Relaxed structures: TiAl3

The amount of Pb in TiAl3 was varied, by putting it in place of one Ti atom in cells of 64, 32 and 16 atoms. In each cell the atoms and the lattice relaxed.

TiAl3 (Pm-3m), relaxed in SCAN+rVV10 (VASP):
{"group": "Pm-3m", "cell": {"a": 3.947}, "sites": [["Al", "3c", 0, 0.5, 0.5], ["Ti", "1a", 0, 0, 0]]}

TiAl3 (Pm-3m), relaxed in HSE12s (our DFT code):
{"group": "Pm-3m", "cell": {"a": 3.952}, "sites": [["Al", "3c", 0, 0.5, 0.5], ["Ti", "1a", 0, 0, 0]]}

Pb substituting for Ti in TiAl3 (Pm-3m), 6.25% Pb, relaxed in r2SCAN (our DFT code):
{"group": "Fm-3m", "cell": {"a": 15.921}, "sites": [["Al", "48h", 0, 0.1289, 0.1289], ["Al", "48i", 0, 0.1249, 0.3751], ["Al", "96k", 0.1251, 0.1251, 0.251], ["Pb", "4a", 0, 0, 0], ["Ti", "4b", 0, 0, 0.5], ["Ti", "8c", 0.25, 0.25, 0.25], ["Ti", "24d", 0, 0.25, 0.25], ["Ti", "24e", 0, 0, 0.2511]]}

Pb substituting for Ti in TiAl3 (Pm-3m), 6.25% Pb, relaxed in PBEsol (our DFT code):
{"group": "Fm-3m", "cell": {"a": 15.894}, "sites": [["Al", "48h", 0, 0.129, 0.129], ["Al", "48i", 0, 0.1249, 0.3751], ["Al", "96k", 0.1252, 0.1252, 0.251], ["Pb", "4a", 0, 0, 0], ["Ti", "4b", 0, 0, 0.5], ["Ti", "8c", 0.25, 0.25, 0.25], ["Ti", "24d", 0, 0.25, 0.25], ["Ti", "24e", 0, 0, 0.2509]]}

Pb substituting for Ti in TiAl3 (Pm-3m), 6.25% Pb, relaxed in r2SCAN+SOC (our DFT code):
{"group": "Fm-3m", "cell": {"a": 15.918}, "sites": [["Al", "48h", 0, 0.1286, 0.1286], ["Al", "48i", 0, 0.125, 0.375], ["Al", "96k", 0.125, 0.125, 0.2509], ["Pb", "4a", 0, 0, 0], ["Ti", "4b", 0, 0, 0.5], ["Ti", "8c", 0.25, 0.25, 0.25], ["Ti", "24d", 0, 0.25, 0.25], ["Ti", "24e", 0, 0, 0.2516]]}

Pb substituting for Ti in TiAl3 (Pm-3m), 6.25% Pb, relaxed in HSE12s (our DFT code):
{"group": "Fm-3m", "cell": {"a": 15.913}, "sites": [["Al", "48h", 0, 0.129, 0.129], ["Al", "48i", 0, 0.1248, 0.3752], ["Al", "96k", 0.125, 0.125, 0.2511], ["Pb", "4a", 0, 0, 0], ["Ti", "4b", 0, 0, 0.5], ["Ti", "8c", 0.25, 0.25, 0.25], ["Ti", "24d", 0, 0.25, 0.25], ["Ti", "24e", 0, 0, 0.2509]]}

Pb substituting for Ti in TiAl3 (Pm-3m), 6.25% Pb, relaxed in HSE06 (our DFT code):
{"group": "Fm-3m", "cell": {"a": 15.927}, "sites": [["Al", "48h", 0, 0.129, 0.129], ["Al", "48i", 0, 0.1249, 0.3751], ["Al", "96k", 0.125, 0.125, 0.2511], ["Pb", "4a", 0, 0, 0], ["Ti", "4b", 0, 0, 0.5], ["Ti", "8c", 0.25, 0.25, 0.25], ["Ti", "24d", 0, 0.25, 0.25], ["Ti", "24e", 0, 0, 0.2511]]}

Pb substituting for Ti in TiAl3 (Pm-3m), 12.5% Pb, relaxed in r2SCAN (our DFT code):
{"group": "Pm-3m", "cell": {"a": 8.009}, "sites": [["Al", "12i", 0, 0.2574, 0.2574], ["Al", "12j", 0.2504, 0.2504, 0.5], ["Pb", "1a", 0, 0, 0], ["Ti", "1b", 0.5, 0.5, 0.5], ["Ti", "3c", 0, 0.5, 0.5], ["Ti", "3d", 0, 0, 0.5]]}

Pb substituting for Ti in TiAl3 (Pm-3m), 12.5% Pb, relaxed in PBEsol (our DFT code):
{"group": "Pm-3m", "cell": {"a": 7.997}, "sites": [["Al", "12i", 0, 0.2577, 0.2577], ["Al", "12j", 0.2506, 0.2506, 0.5], ["Pb", "1a", 0, 0, 0], ["Ti", "1b", 0.5, 0.5, 0.5], ["Ti", "3c", 0, 0.5, 0.5], ["Ti", "3d", 0, 0, 0.5]]}

Pb substituting for Ti in TiAl3 (Pm-3m), 12.5% Pb, relaxed in r2SCAN+SOC (our DFT code):
{"group": "Pm-3m", "cell": {"a": 8.006}, "sites": [["Al", "12i", 0, 0.2571, 0.2571], ["Al", "12j", 0.2502, 0.2502, 0.5], ["Pb", "1a", 0, 0, 0], ["Ti", "1b", 0.5, 0.5, 0.5], ["Ti", "3c", 0, 0.5, 0.5], ["Ti", "3d", 0, 0, 0.5]]}

Pb substituting for Ti in TiAl3 (Pm-3m), 12.5% Pb, relaxed in HSE12s (our DFT code):
{"group": "Pm-3m", "cell": {"a": 8.008}, "sites": [["Al", "12i", 0, 0.2578, 0.2578], ["Al", "12j", 0.2504, 0.2504, 0.5], ["Pb", "1a", 0, 0, 0], ["Ti", "1b", 0.5, 0.5, 0.5], ["Ti", "3c", 0, 0.5, 0.5], ["Ti", "3d", 0, 0, 0.5]]}

Pb substituting for Ti in TiAl3 (Pm-3m), 12.5% Pb, relaxed in HSE06 (our DFT code):
{"group": "Pm-3m", "cell": {"a": 8.014}, "sites": [["Al", "12i", 0, 0.2576, 0.2576], ["Al", "12j", 0.2504, 0.2504, 0.5], ["Pb", "1a", 0, 0, 0], ["Ti", "1b", 0.5, 0.5, 0.5], ["Ti", "3c", 0, 0.5, 0.5], ["Ti", "3d", 0, 0, 0.5]]}

Pb substituting for Ti in TiAl3 (Pm-3m), 25% Pb, relaxed in r2SCAN (our DFT code):
{"group": "Im-3m", "cell": {"a": 8.1}, "sites": [["Al", "24h", 0, 0.257, 0.257], ["Pb", "2a", 0, 0, 0], ["Ti", "6b", 0, 0, 0.5]]}

Pb substituting for Ti in TiAl3 (Pm-3m), 25% Pb, relaxed in PBEsol (our DFT code):
{"group": "Im-3m", "cell": {"a": 8.09}, "sites": [["Al", "24h", 0, 0.257, 0.257], ["Pb", "2a", 0, 0, 0], ["Ti", "6b", 0, 0, 0.5]]}

Pb substituting for Ti in TiAl3 (Pm-3m), 25% Pb, relaxed in LDA (GPAW):
{"group": "Im-3m", "cell": {"a": 8.021}, "sites": [["Al", "24h", 0, 0.2569, 0.2569], ["Pb", "2a", 0, 0, 0], ["Ti", "6b", 0, 0, 0.5]]}

Pb substituting for Ti in TiAl3 (Pm-3m), 25% Pb, relaxed in SCAN+rVV10 (VASP):
{"group": "Im-3m", "cell": {"a": 8.075}, "sites": [["Al", "24h", 0, 0.2569, 0.2569], ["Pb", "2a", 0, 0, 0], ["Ti", "6b", 0, 0, 0.5]]}

Pb substituting for Ti in TiAl3 (Pm-3m), 25% Pb, relaxed in r2SCAN+SOC (our DFT code):
{"group": "Im-3m", "cell": {"a": 8.099}, "sites": [["Al", "24h", 0, 0.2568, 0.2568], ["Pb", "2a", 0, 0, 0], ["Ti", "6b", 0, 0, 0.5]]}

Pb substituting for Ti in TiAl3 (Pm-3m), 25% Pb, relaxed in HSE12s (our DFT code):
{"group": "Im-3m", "cell": {"a": 8.105}, "sites": [["Al", "24h", 0, 0.2576, 0.2576], ["Pb", "2a", 0, 0, 0], ["Ti", "6b", 0, 0, 0.5]]}

Pb substituting for Ti in TiAl3 (Pm-3m), 25% Pb, relaxed in HSE06 (our DFT code):
{"group": "Im-3m", "cell": {"a": 8.111}, "sites": [["Al", "24h", 0, 0.2575, 0.2575], ["Pb", "2a", 0, 0, 0], ["Ti", "6b", 0, 0, 0.5]]}
